Relaxed structures: R-3m TlErS2(0001) on R-3m NaErS2(0001)

2 cells of TlErS2(0001) on 2 of NaErS2(0001), with [11-20] along [11-20]; the film is strained by −0.8% and −0.8% in the plane and +0.7% along its normal. The learned potential PET-MAD placed the film on the substrate, for up to three pairs of terminations. DFT then relaxed up to 6 Å on each side of the interface, with the rest of the substrate held and the rest of the film rigid, and the same atoms of each slab alone.

The interface (12 Er, 6 Na, 24 S and 6 Tl atoms), relaxed in r2SCAN+rVV10:
48
Lattice="-1.957 3.3896 0 -5.871 -3.3896 0 0 0 56" pbc="T T F"
Na -3.941 -0.015 7.139
S -1.964 -1.134 8.504
S -5.87 -1.127 8.558
Er -1.943 1.136 10.039
Er -3.937 -2.271 10.088
S -3.897 0.012 11.59
S -0.02 -0.01 11.595
Na -5.871 -1.13 13.373
Na -1.957 -1.13 13.373
S -3.914 -2.26 15.149
S -1.957 1.13 15.149
Er -3.914 0 16.646
Er 0 0 16.646
S -5.871 -1.13 18.143
S -1.957 -1.13 18.143
Na -3.914 -2.26 19.919
Na -1.957 1.13 19.919
S -5.853 -3.376 21.729
S -3.934 -0.008 21.694
Er -5.868 -1.125 23.245
Er -1.961 -1.129 23.172
S -3.875 -2.233 24.745
S -1.998 1.11 24.666
Na -3.942 -0.007 26.78
Tl -0.024 -0.007 26.776
S -2.046 -1.172 28.808
S -5.875 -1.123 28.89
Er -2.007 1.11 30.304
Er -3.958 -2.276 30.384
S -0.069 -0.031 31.815
S -3.938 -0.005 31.854
Tl -5.916 -1.147 34.094
Tl -2.002 -1.147 34.094
S -3.964 -2.281 36.365
S -2.007 1.109 36.365
Er -3.963 -0.019 37.856
Er -0.049 -0.019 37.856
S -5.921 -1.149 39.352
S -2.007 -1.149 39.352
Tl -3.959 -2.277 41.618
Tl -2.002 1.113 41.618
S -3.937 0.002 43.88
S -0.081 -0.031 43.863
Er -2.023 -1.153 45.437
Er -5.908 -1.137 45.368
S -3.989 -2.285 46.899
S -1.977 1.135 46.958
Tl -5.828 -3.347 48.826

The strained slab of R-3m TlErS2(0001) alone (6 Er, 12 S and 6 Tl atoms), relaxed in r2SCAN+rVV10:
24
Lattice="-1.957 3.3896 0 -5.871 -3.3896 0 0 0 35.84" pbc="T T F"
Tl -0.135 -0.067 7.054
S -5.943 -1.161 8.905
S -1.987 -1.136 8.959
Er -3.948 -2.268 10.399
Er -2.016 1.107 10.442
S -3.986 -0.031 11.9
S -0.025 -0.003 11.918
Tl -5.918 -1.146 14.156
Tl -2.003 -1.146 14.156
S -3.965 -2.28 16.427
S -2.008 1.11 16.427
Er -3.965 -0.019 17.918
Er -0.051 -0.019 17.918
S -5.922 -1.149 19.414
S -2.008 -1.149 19.414
Tl -3.96 -2.276 21.68
Tl -2.003 1.113 21.68
S -3.938 0.003 23.942
S -0.083 -0.03 23.925
Er -5.909 -1.136 25.43
Er -2.024 -1.152 25.499
S -3.99 -2.285 26.96
S -1.978 1.135 27.02
Tl -5.829 -3.346 28.888
